Relaxed structures: SrMg2As2O8

In SrMg2As2O8, every As atom was replaced by P, Sb or Bi. Each began in the structure of SrMg2As2O8, and the atoms and the lattice relaxed within its symmetry.

SrMg2As2O8 (R-3), relaxed in PBEsol (VASP):
{"group": "R-3", "cell": {"a": 5.007, "c": 21.761}, "sites": [["As", "6c", 0, 0, 0.4201], ["Mg", "6c", 0, 0, 0.1729], ["O", "6c", 0, 0, 0.343], ["O", "18f", 0.0035, 0.3535, 0.7789], ["Sr", "3a", 0, 0, 0]]}

SrMg2P2O8 (R-3), relaxed in HSE06 (VASP):
{"group": "R-3", "cell": {"a": 4.812, "c": 22.221}, "sites": [["Mg", "6c", 0, 0, 0.1716], ["O", "6c", 0, 0, 0.3556], ["O", "18f", 0.0154, 0.7045, 0.5534], ["P", "6c", 0, 0, 0.4233], ["Sr", "3a", 0, 0, 0]]}

SrMg2P2O8 (R-3), relaxed in PBEsol (VASP):
{"group": "R-3", "cell": {"a": 4.828, "c": 21.63}, "sites": [["Mg", "6c", 0, 0, 0.1727], ["O", "6c", 0, 0, 0.3509], ["O", "18f", 0.0185, 0.6478, 0.2215], ["P", "6c", 0, 0, 0.421], ["Sr", "3a", 0, 0, 0]]}

SrMg2Sb2O8 (R-3), relaxed in HSE06 (VASP):
{"group": "R-3", "cell": {"a": 5.176, "c": 22.898}, "sites": [["Mg", "6c", 0, 0, 0.1709], ["O", "6c", 0, 0, 0.3409], ["O", "18f", 0.004, 0.686, 0.8849], ["Sb", "6c", 0, 0, 0.4217], ["Sr", "3a", 0, 0, 0]]}

SrMg2Sb2O8 (R-3), relaxed in PBEsol (VASP):
{"group": "R-3", "cell": {"a": 5.197, "c": 22.065}, "sites": [["Mg", "6c", 0, 0, 0.1726], ["O", "6c", 0, 0, 0.3345], ["O", "18f", 0.0045, 0.6914, 0.8868], ["Sb", "6c", 0, 0, 0.4191], ["Sr", "3a", 0, 0, 0]]}

SrMg2Bi2O8 (R-3), unstable to distortion according to a learned potential, relaxed in PBEsol (VASP):
{"group": "R-3", "cell": {"a": 5.304, "c": 22.07}, "sites": [["Bi", "6c", 0, 0, 0.4182], ["Mg", "6c", 0, 0, 0.1731], ["O", "6c", 0, 0, 0.3289], ["O", "18f", 0.0184, 0.3112, 0.8869], ["Sr", "3a", 0, 0, 0]]}

SrMg2Bi2O8 (R-3), unstable to distortion according to a learned potential, relaxed in r2SCAN (VASP):
{"group": "R-3", "cell": {"a": 5.295, "c": 22.319}, "sites": [["Bi", "6c", 0, 0, 0.4188], ["Mg", "6c", 0, 0, 0.1722], ["O", "6c", 0, 0, 0.3307], ["O", "18f", 0.0188, 0.7046, 0.8861], ["Sr", "3a", 0, 0, 0]]}

SrMg2P2O8 (R-3), held on the lattice of SrMg2As2O8, relaxed in HSE06 (VASP):
{"group": "R-3", "cell": {"a": 4.984, "c": 22.493}, "sites": [["Mg", "6c", 0, 0, 0.172], ["O", "6c", 0, 0, 0.358], ["O", "18f", 0.0156, 0.7118, 0.552], ["P", "6c", 0, 0, 0.4251], ["Sr", "3a", 0, 0, 0]]}

SrMg2P2O8 (R-3), held on the lattice of SrMg2As2O8, relaxed in PBEsol (VASP):
{"group": "R-3", "cell": {"a": 5.007, "c": 21.762}, "sites": [["Mg", "6c", 0, 0, 0.1735], ["O", "6c", 0, 0, 0.3527], ["O", "18f", 0.0196, 0.7119, 0.5537], ["P", "6c", 0, 0, 0.4225], ["Sr", "3a", 0, 0, 0]]}

SrMg2P2O8 (R-3), held on the lattice of SrMg2As2O8, relaxed in r2SCAN (VASP):
{"group": "R-3", "cell": {"a": 4.988, "c": 21.941}, "sites": [["Mg", "6c", 0, 0, 0.1727], ["O", "6c", 0, 0, 0.3544], ["O", "18f", 0.0175, 0.7119, 0.5532], ["P", "6c", 0, 0, 0.4232], ["Sr", "3a", 0, 0, 0]]}
